Relaxed structures from a DFT study of a free-standing 1.21 nm thick (110) film of Rh (Fm-3m); 9 atomic layers, with 9.8 O atoms/nm² adsorbed in an ordered layer on the top face

They can include metastable forms, forms that only their symmetry keeps from distorting, and reference structures, such as a clean host or a free molecule. Many lattices were held, and may come from another functional.

A film (1 O and 9 Rh atoms), relaxed in PBEsol:
10
Lattice="2.6902 0 0 0 3.8045 0 0 0 25.8" pbc="T T F"
Rh 0.014 0.007 7.659
Rh 1.357 1.909 8.847
Rh 0.007 0.006 10.219
Rh 1.35 1.907 11.553
Rh 0.01 0.005 12.853
Rh 1.346 1.906 14.206
Rh 2.686 0.004 15.507
Rh 1.336 1.906 16.84
Rh 0.138 0.003 18.27
O 0.364 1.905 18.742

A film (1 O and 9 Rh atoms), relaxed in PBEsol:
10
Lattice="2.6902 0 0 0 3.8045 0 0 0 25.8" pbc="T T F"
Rh 0.013 0.007 7.697
Rh 1.359 1.909 8.884
Rh 0.013 0.007 10.239
Rh 1.358 1.908 11.587
Rh 0.013 0.006 12.862
Rh 1.354 1.908 14.219
Rh 0.006 0.007 15.572
Rh 1.348 1.907 16.914
Rh 0.002 0.006 18.214
O 0.003 3.795 19.918

A film (1 O and 9 Rh atoms), relaxed in PBEsol:
10
Lattice="2.6902 0 0 0 3.8045 0 0 0 25.8" pbc="T T F"
Rh 0.014 0.007 7.673
Rh 1.359 1.909 8.862
Rh 0.016 0.006 10.232
Rh 1.362 1.907 11.572
Rh 0.017 0.005 12.866
Rh 1.361 1.906 14.218
Rh 0.014 0.003 15.518
Rh 1.357 1.906 16.838
Rh 2.685 0.003 18.275
O 2.665 1.905 18.782

A film (1 O and 9 Rh atoms), relaxed in PBEsol:
10
Lattice="2.6902 0 0 0 3.8045 0 0 0 25.8" pbc="T T F"
Rh 0.009 0.028 7.682
Rh 1.355 1.93 8.871
Rh 0.009 0.028 10.232
Rh 1.355 1.93 11.577
Rh 0.009 0.028 12.868
Rh 1.355 1.93 14.204
Rh 0.009 0.028 15.562
Rh 1.355 1.93 16.857
Rh 0.009 0.028 18.195
O 1.355 0.028 19.525

A film (1 O and 9 Rh atoms), relaxed in r2SCAN:
10
Lattice="2.6902 0 0 0 3.8045 0 0 0 25.8" pbc="T T F"
Rh 0.009 0.028 7.618
Rh 1.355 1.93 8.821
Rh 0.009 0.028 10.187
Rh 1.355 1.93 11.562
Rh 0.009 0.028 12.863
Rh 1.355 1.93 14.206
Rh 0.009 0.028 15.591
Rh 1.355 1.93 16.894
Rh 0.009 0.028 18.247
O 1.355 0.028 19.584

A film (1 O and 9 Rh atoms, net moment 1.2 μB), relaxed in r2SCAN:
10
Lattice="2.6902 0 0 0 3.8045 0 0 0 25.8" pbc="T T F"
Rh 0.009 0.028 7.613
Rh 1.355 1.93 8.815
Rh 0.009 0.028 10.198
Rh 1.355 1.93 11.562
Rh 0.009 0.028 12.863
Rh 1.355 1.93 14.207
Rh 0.009 0.028 15.59
Rh 1.355 1.93 16.894
Rh 0.009 0.028 18.247
O 1.355 0.028 19.584

A film (1 O and 9 Rh atoms), relaxed in PBEsol:
10
Lattice="2.6902 0 0 0 3.8045 0 0 0 25.8" pbc="T T F"
Rh 0.016 0.05 7.678
Rh 1.361 1.948 8.864
Rh 0.016 0.041 10.239
Rh 1.361 1.955 11.567
Rh 0.016 0.068 12.882
Rh 1.361 1.939 14.234
Rh 0.016 0.017 15.517
Rh 1.361 2.037 16.896
Rh 0.016 0.107 18.198
O 1.361 1.395 18.818

A film (1 O and 9 Rh atoms), relaxed in r2SCAN:
10
Lattice="2.6902 0 0 0 3.8045 0 0 0 25.8" pbc="T T F"
Rh 0.016 0.052 7.612
Rh 1.361 1.951 8.81
Rh 0.016 0.042 10.199
Rh 1.361 1.955 11.546
Rh 0.016 0.068 12.876
Rh 1.361 1.936 14.243
Rh 0.016 0.017 15.54
Rh 1.361 2.032 16.933
Rh 0.016 0.097 18.27
O 1.361 1.408 18.864

A film (1 O and 9 Rh atoms, net moment 1.6 μB), relaxed in r2SCAN:
10
Lattice="2.6902 0 0 0 3.8045 0 0 0 25.8" pbc="T T F"
Rh 0.016 0.053 7.602
Rh 1.361 1.95 8.803
Rh 0.016 0.043 10.213
Rh 1.361 1.955 11.545
Rh 0.016 0.068 12.878
Rh 1.361 1.936 14.249
Rh 0.016 0.016 15.54
Rh 1.361 2.031 16.931
Rh 0.016 0.097 18.27
O 1.361 1.408 18.862
